Relaxed crystal structures

NiFeV4O12 (C2/m), relaxed in r2SCAN:
{"group": "C2/m", "cell": {"a": 9.297, "b": 3.429, "c": 13.394, "beta": 110.52}, "sites": [["Ni", "2a", 0, 0, 0], ["Fe", "2c", 0, 0, 0.5], ["V", "4i", 0.8002, 0, 0.1667], ["V", "4i", 0.8043, 0, 0.6694], ["O", "4i", 0.6461, 0, 0.0544], ["O", "4i", 0.6516, 0, 0.5566], ["O", "4i", 0.9543, 0, 0.1311], ["O", "4i", 0.9603, 0, 0.6339], ["O", "4i", 0.6888, 0, 0.2812], ["O", "4i", 0.6931, 0, 0.7831]]}
